Relaxed structures from a DFT study of H2 adsorbed on α-cristobalite SiO2(101) with 4.9 Si-CH3 per nm²

They can include metastable forms and reference structures, such as a clean host or a free molecule. Learned potentials proposed many of the starting structures, and made any amorphous part.

A slab (C8H34O56Si32), relaxed in r2SCAN+rVV10 with the first 40 atoms held:
130
Lattice="12.8567 0 0 -2.0524 12.6918 0 0 0 26" pbc="T T F"
H 7.08 2.814 5
H 3.353 5.987 5
H -0.375 9.16 5
H 8.755 12.333 5
H 1.73 0.184 5.474
H 10.859 3.357 5.474
H 7.132 6.53 5.474
H 3.405 9.703 5.474
O 5.86 1.102 6.332
O 2.133 4.275 6.332
O 11.262 7.448 6.332
O 7.535 10.621 6.332
Si 6.589 2.542 6.355
Si 2.862 5.715 6.355
Si -0.866 8.888 6.355
Si 8.264 12.061 6.355
Si 2.254 0.294 6.843
O 9.267 0.518 6.773
Si 11.383 3.467 6.843
O 5.539 3.691 6.773
Si 7.656 6.64 6.843
O 1.812 6.864 6.773
Si 3.929 9.813 6.843
O 10.941 10.037 6.773
O 0 2.816 6.898
O 9.129 5.989 6.898
O 5.402 9.162 6.898
O 1.675 12.335 6.898
Si 5.232 0.017 7.345
O 2.383 1.84 7.29
Si 1.505 3.19 7.345
O 11.512 5.013 7.29
Si 10.634 6.363 7.345
O 7.785 8.186 7.29
Si 6.907 9.536 7.345
O 4.058 11.358 7.29
O 7.806 2.577 7.414
O 4.078 5.75 7.414
O 0.351 8.923 7.414
O 9.48 12.096 7.414
Si 9.103 1.72 7.841
Si 5.375 4.893 7.841
Si 1.648 8.066 7.841
Si 10.778 11.239 7.842
O 10.408 2.672 7.865
O 6.68 5.846 7.865
O 2.954 9.018 7.865
O -0.774 12.191 7.865
O 5.277 0.633 8.841
O 1.547 3.807 8.842
O 10.678 6.979 8.841
O 6.95 10.152 8.841
O 8.891 1.119 9.32
O 5.164 4.294 9.321
O 1.436 7.466 9.321
O 10.568 10.643 9.324
Si 4.744 0.361 10.339
Si 1.017 3.533 10.341
Si 10.147 6.708 10.34
Si 6.419 9.881 10.34
O 0.266 2.106 10.362
O 9.392 5.283 10.366
O 5.666 8.455 10.366
O 1.938 11.626 10.359
O 11.006 0.59 10.819
Si 9.543 1.272 10.788
O 3.711 1.524 10.767
O 7.279 3.763 10.819
Si 5.816 4.444 10.789
O -0.017 4.696 10.771
O 3.553 6.936 10.818
Si 2.089 7.617 10.788
O 9.115 7.874 10.764
O -0.176 10.112 10.828
Si -1.638 10.793 10.794
O 5.386 11.046 10.766
O 9.699 2.824 11.219
O 5.971 5.996 11.223
O 2.243 9.169 11.221
O -1.488 12.343 11.235
Si 12.493 0.982 11.348
Si 8.768 4.152 11.346
Si 5.041 7.324 11.346
Si 1.317 10.499 11.346
O 5.955 0.391 11.415
O 2.23 3.565 11.413
O 11.36 6.74 11.412
O 7.633 9.915 11.412
O 8.573 0.526 11.839
O 4.847 3.696 11.839
O 1.121 6.868 11.838
O 10.248 10.042 11.843
Si 3.549 2.722 11.854
Si -0.179 5.896 11.855
Si 8.949 9.068 11.853
Si 5.224 12.242 11.854
C 12.404 1.566 13.096
C 8.687 4.716 13.101
C 4.957 7.892 13.1
C 1.249 11.074 13.097
H 11.591 2.287 13.196
H 7.849 5.405 13.226
H 4.125 8.588 13.22
H 0.438 11.795 13.216
H 0.466 2.051 13.427
H 9.593 5.231 13.421
H 5.866 8.399 13.424
H 2.173 11.556 13.417
C 3.382 2.088 13.575
C -0.349 5.27 13.578
C 8.771 8.427 13.57
C 5.061 11.606 13.575
H 2.571 1.367 13.677
H 11.701 4.545 13.681
H 7.981 7.681 13.65
H 4.27 10.863 13.672
H 12.196 0.729 13.766
H 8.523 3.865 13.765
H 4.782 7.043 13.765
H 1.05 10.235 13.767
H 4.309 1.596 13.875
H 0.58 4.784 13.885
H 9.706 7.961 13.888
H 6 11.138 13.88
H 3.199 2.91 14.271
H -0.539 6.095 14.268
H 8.549 9.238 14.266
H 10.88 10.77 14.329
H 4.853 12.422 14.27
H 11.033 10.984 15.025

A slab (C8H34O56Si32), relaxed in r2SCAN+rVV10 with the first 40 atoms held:
130
Lattice="12.8567 0 0 -2.0524 12.6918 0 0 0 26" pbc="T T F"
H 7.08 2.814 5
H 3.353 5.987 5
H -0.375 9.16 5
H 8.755 12.333 5
H 1.73 0.184 5.474
H 10.859 3.357 5.474
H 7.132 6.53 5.474
H 3.405 9.703 5.474
O 5.86 1.102 6.332
O 2.133 4.275 6.332
O 11.262 7.448 6.332
O 7.535 10.621 6.332
Si 6.589 2.542 6.355
Si 2.862 5.715 6.355
Si -0.866 8.888 6.355
Si 8.264 12.061 6.355
Si 2.254 0.294 6.843
O 9.267 0.518 6.773
Si 11.383 3.467 6.843
O 5.539 3.691 6.773
Si 7.656 6.64 6.843
O 1.812 6.864 6.773
Si 3.929 9.813 6.843
O 10.941 10.037 6.773
O 0 2.816 6.898
O 9.129 5.989 6.898
O 5.402 9.162 6.898
O 1.675 12.335 6.898
Si 5.232 0.017 7.345
O 2.383 1.84 7.29
Si 1.505 3.19 7.345
O 11.512 5.013 7.29
Si 10.634 6.363 7.345
O 7.785 8.186 7.29
Si 6.907 9.536 7.345
O 4.058 11.358 7.29
O 7.806 2.577 7.414
O 4.078 5.75 7.414
O 0.351 8.923 7.414
O 9.48 12.096 7.414
Si 9.104 1.719 7.842
Si 5.375 4.893 7.841
Si 1.648 8.066 7.841
Si 10.777 11.239 7.841
O 10.408 2.673 7.865
O 6.681 5.845 7.865
O 2.954 9.018 7.865
O -0.774 12.191 7.865
O 5.273 0.633 8.841
O 1.549 3.812 8.839
O 10.676 6.976 8.842
O 6.95 10.15 8.842
O 8.903 1.119 9.325
O 5.162 4.294 9.321
O 1.436 7.469 9.322
O 10.561 10.643 9.322
Si 4.738 0.363 10.339
O 0.252 2.109 10.339
Si 1.008 3.536 10.333
Si 10.139 6.711 10.34
Si 6.415 9.883 10.34
O 9.38 5.288 10.372
O 5.662 8.456 10.368
O 1.935 11.627 10.366
Si 9.542 1.274 10.799
O 3.704 1.527 10.762
O 7.271 3.762 10.827
Si 5.809 4.445 10.791
O -0.024 4.699 10.765
O 3.547 6.939 10.825
Si 2.084 7.62 10.792
O 9.111 7.883 10.757
O -0.182 10.111 10.818
Si -1.644 10.795 10.79
O 5.381 11.049 10.759
O 11.006 0.596 10.859
O 9.69 2.827 11.228
O 5.965 5.997 11.225
O 2.235 9.171 11.229
O -1.484 12.347 11.222
Si 12.506 0.991 11.349
Si 5.037 7.327 11.35
Si 1.306 10.5 11.348
O 5.951 0.399 11.41
O 2.216 3.561 11.412
Si 8.759 4.155 11.353
O 11.352 6.741 11.413
O 7.626 9.918 11.416
O 8.566 0.522 11.843
O 4.834 3.699 11.838
O 1.113 6.868 11.839
O 10.244 10.048 11.841
Si 3.539 2.722 11.852
Si -0.186 5.896 11.852
Si 8.947 9.073 11.852
Si 5.213 12.241 11.85
C 12.493 1.6 13.094
C 8.677 4.715 13.109
C 4.957 7.893 13.104
C 1.214 11.073 13.099
H 7.841 5.405 13.236
H 4.144 8.613 13.219
H 0.38 11.769 13.211
H 11.574 2.158 13.287
H 0.477 2.263 13.3
H 9.585 5.225 13.433
H 5.878 8.373 13.435
H 2.119 11.584 13.428
C 3.37 2.084 13.571
C -0.361 5.264 13.573
H 7.99 7.662 13.637
C 8.776 8.413 13.563
H 4.194 10.897 13.649
C 5.028 11.593 13.563
H 8.219 12.007 13.592
H 2.559 1.364 13.67
H 11.711 4.513 13.662
H 12.532 0.768 13.797
H 8.51 3.861 13.769
H 4.753 7.048 13.765
H 1.036 10.227 13.766
H 4.297 1.592 13.872
H 0.578 4.808 13.894
H 9.715 7.946 13.869
H 5.936 11.065 13.862
H 8.584 11.794 14.204
H 3.185 2.905 14.268
H -0.587 6.081 14.261
H 8.553 9.215 14.268
H 4.868 12.409 14.271

A slab (C8H34O56Si32), relaxed in r2SCAN+rVV10 with the first 40 atoms held:
130
Lattice="12.8567 0 0 -2.0524 12.6918 0 0 0 26" pbc="T T F"
H 7.08 2.814 5
H 3.353 5.987 5
H -0.375 9.16 5
H 8.755 12.333 5
H 1.73 0.184 5.474
H 10.859 3.357 5.474
H 7.132 6.53 5.474
H 3.405 9.703 5.474
O 5.86 1.102 6.332
O 2.133 4.275 6.332
O 11.262 7.448 6.332
O 7.535 10.621 6.332
Si 6.589 2.542 6.355
Si 2.862 5.715 6.355
Si -0.866 8.888 6.355
Si 8.264 12.061 6.355
Si 2.254 0.294 6.843
O 9.267 0.518 6.773
Si 11.383 3.467 6.843
O 5.539 3.691 6.773
Si 7.656 6.64 6.843
O 1.812 6.864 6.773
Si 3.929 9.813 6.843
O 10.941 10.037 6.773
O 0 2.816 6.898
O 9.129 5.989 6.898
O 5.402 9.162 6.898
O 1.675 12.335 6.898
Si 5.232 0.017 7.345
O 2.383 1.84 7.29
Si 1.505 3.19 7.345
O 11.512 5.013 7.29
Si 10.634 6.363 7.345
O 7.785 8.186 7.29
Si 6.907 9.536 7.345
O 4.058 11.358 7.29
O 7.806 2.577 7.414
O 4.078 5.75 7.414
O 0.351 8.923 7.414
O 9.48 12.096 7.414
Si 9.103 1.72 7.841
Si 5.375 4.893 7.841
Si 1.648 8.066 7.841
Si 10.777 11.239 7.841
O 10.408 2.672 7.865
O 6.681 5.845 7.865
O 2.954 9.018 7.865
O -0.774 12.191 7.865
O 5.275 0.633 8.842
O 1.549 3.805 8.842
O 10.677 6.979 8.841
O 6.952 10.153 8.841
O 8.891 1.12 9.321
O 5.163 4.293 9.321
O 1.439 7.469 9.324
O 10.566 10.639 9.32
Si 4.744 0.36 10.341
Si 1.017 3.534 10.34
Si 10.145 6.707 10.34
Si 6.418 9.879 10.339
O 0.262 2.109 10.365
O 9.393 5.28 10.365
O 5.665 8.452 10.357
O 1.939 11.624 10.363
O 11.006 0.589 10.82
Si 9.543 1.271 10.79
O 3.71 1.524 10.769
O 7.279 3.762 10.818
Si 5.816 4.444 10.788
O -0.015 4.7 10.764
O 3.552 6.938 10.828
Si 2.089 7.619 10.793
O 9.113 7.872 10.767
O -0.176 10.108 10.82
Si -1.639 10.79 10.789
O 5.385 11.042 10.768
O 9.697 2.822 11.224
O 5.971 5.995 11.221
O 2.24 9.169 11.233
O -1.484 12.342 11.22
Si 12.495 0.978 11.346
Si 8.767 4.151 11.346
Si 5.044 7.326 11.345
Si 1.311 10.5 11.349
O 5.957 0.392 11.413
O 2.229 3.566 11.413
O 11.359 6.74 11.412
O 7.629 9.909 11.414
O 8.574 0.521 11.839
O 4.847 3.695 11.839
O 1.118 6.868 11.842
O 10.247 10.044 11.839
Si 3.549 2.722 11.855
Si -0.181 5.894 11.853
Si 8.95 9.068 11.854
Si 5.223 12.24 11.854
C 12.413 1.543 13.1
C 8.683 4.719 13.1
C 4.977 7.903 13.096
C 1.222 11.08 13.097
H 11.579 2.237 13.224
H 7.855 5.421 13.217
H 4.161 8.618 13.214
H 0.404 11.795 13.202
H 0.464 2.054 13.423
H 9.594 5.221 13.426
H 5.898 8.393 13.412
H 2.139 11.57 13.427
C 3.38 2.092 13.576
C -0.358 5.254 13.57
C 8.789 8.432 13.575
C 5.053 11.607 13.575
H 2.575 1.365 13.678
H 11.707 4.51 13.652
H 7.993 7.694 13.674
H 4.246 10.882 13.674
H 12.243 0.693 13.765
H 8.5 3.872 13.764
H 4.785 7.064 13.768
H 1.023 10.24 13.766
H 4.31 1.606 13.881
H 0.577 4.785 13.887
H 9.725 7.959 13.878
H 5.982 11.119 13.879
H 3.19 2.914 14.27
H -0.577 6.066 14.266
H 1.775 7.567 14.327
H 8.587 9.25 14.27
H 4.864 12.428 14.269
H 1.927 7.771 15.026

A slab (C8H34O56Si32), relaxed in r2SCAN+rVV10 with the first 40 atoms held:
130
Lattice="12.8567 0 0 -2.0524 12.6918 0 0 0 26" pbc="T T F"
H 7.08 2.814 5
H 3.353 5.987 5
H -0.375 9.16 5
H 8.755 12.333 5
H 1.73 0.184 5.474
H 10.859 3.357 5.474
H 7.132 6.53 5.474
H 3.405 9.703 5.474
O 5.86 1.102 6.332
O 2.133 4.275 6.332
O 11.262 7.448 6.332
O 7.535 10.621 6.332
Si 6.589 2.542 6.355
Si 2.862 5.715 6.355
Si -0.866 8.888 6.355
Si 8.264 12.061 6.355
Si 2.254 0.294 6.843
O 9.267 0.518 6.773
Si 11.383 3.467 6.843
O 5.539 3.691 6.773
Si 7.656 6.64 6.843
O 1.812 6.864 6.773
Si 3.929 9.813 6.843
O 10.941 10.037 6.773
O 0 2.816 6.898
O 9.129 5.989 6.898
O 5.402 9.162 6.898
O 1.675 12.335 6.898
Si 5.232 0.017 7.345
O 2.383 1.84 7.29
Si 1.505 3.19 7.345
O 11.512 5.013 7.29
Si 10.634 6.363 7.345
O 7.785 8.186 7.29
Si 6.907 9.536 7.345
O 4.058 11.358 7.29
O 7.806 2.577 7.414
O 4.078 5.75 7.414
O 0.351 8.923 7.414
O 9.48 12.096 7.414
Si 9.103 1.72 7.841
Si 5.375 4.893 7.841
Si 1.648 8.066 7.841
Si 10.778 11.239 7.841
O 10.408 2.672 7.865
O 6.681 5.845 7.865
O 2.954 9.018 7.865
O -0.774 12.191 7.865
O 5.276 0.632 8.842
O 1.549 3.805 8.842
O 10.678 6.979 8.841
O 6.95 10.151 8.842
O 8.892 1.121 9.322
O 5.163 4.294 9.322
O 1.435 7.467 9.321
O 10.566 10.64 9.321
Si 4.744 0.362 10.341
Si 1.018 3.535 10.341
Si 10.147 6.709 10.341
Si 6.42 9.881 10.341
O 0.263 2.11 10.367
O 9.395 5.282 10.365
O 5.667 8.454 10.368
O 1.938 11.628 10.365
O 11.007 0.59 10.821
Si 9.544 1.272 10.79
O 3.712 1.527 10.766
O 7.28 3.763 10.817
Si 5.816 4.445 10.789
O -0.014 4.701 10.766
O 3.552 6.936 10.816
Si 2.089 7.618 10.789
O 9.114 7.873 10.767
O -0.175 10.108 10.819
Si -1.638 10.791 10.789
O 5.386 11.045 10.767
O 9.698 2.823 11.225
O 5.97 5.996 11.224
O 2.244 9.17 11.222
O -1.483 12.343 11.222
Si 12.496 0.979 11.347
Si 8.768 4.152 11.345
Si 5.04 7.324 11.347
Si 1.313 10.498 11.346
O 5.957 0.393 11.414
O 2.231 3.567 11.414
O 11.36 6.741 11.413
O 7.633 9.914 11.413
O 8.574 0.524 11.84
O 4.848 3.696 11.84
O 1.121 6.871 11.841
O 10.25 10.043 11.84
Si 3.55 2.723 11.854
Si -0.178 5.897 11.854
Si 8.952 9.07 11.854
Si 5.224 12.242 11.854
C 12.414 1.545 13.102
C 8.678 4.723 13.097
C 4.948 7.889 13.1
C 1.231 11.066 13.1
H 11.58 2.239 13.224
H 7.865 5.444 13.201
H 4.14 8.615 13.208
H 0.401 11.766 13.219
H 0.466 2.055 13.424
H 9.597 5.203 13.435
H 5.87 8.359 13.444
H 2.141 11.57 13.424
C 3.38 2.087 13.574
C -0.348 5.26 13.573
C 8.782 8.433 13.573
C 5.056 11.606 13.574
H 2.577 1.357 13.67
H 11.712 4.523 13.666
H 7.978 7.704 13.67
H 4.248 10.881 13.673
H 12.243 0.695 13.767
H 8.467 3.88 13.759
H 4.729 7.043 13.756
H 1.052 10.218 13.765
H 4.311 1.603 13.878
H 0.586 4.785 13.881
H 9.712 7.948 13.878
H 5.985 11.116 13.875
H 3.186 2.905 14.27
H -0.553 6.077 14.268
H 8.588 9.252 14.27
H 4.869 12.425 14.271
H 6.953 5.867 15.672
H 6.618 6.481 15.923
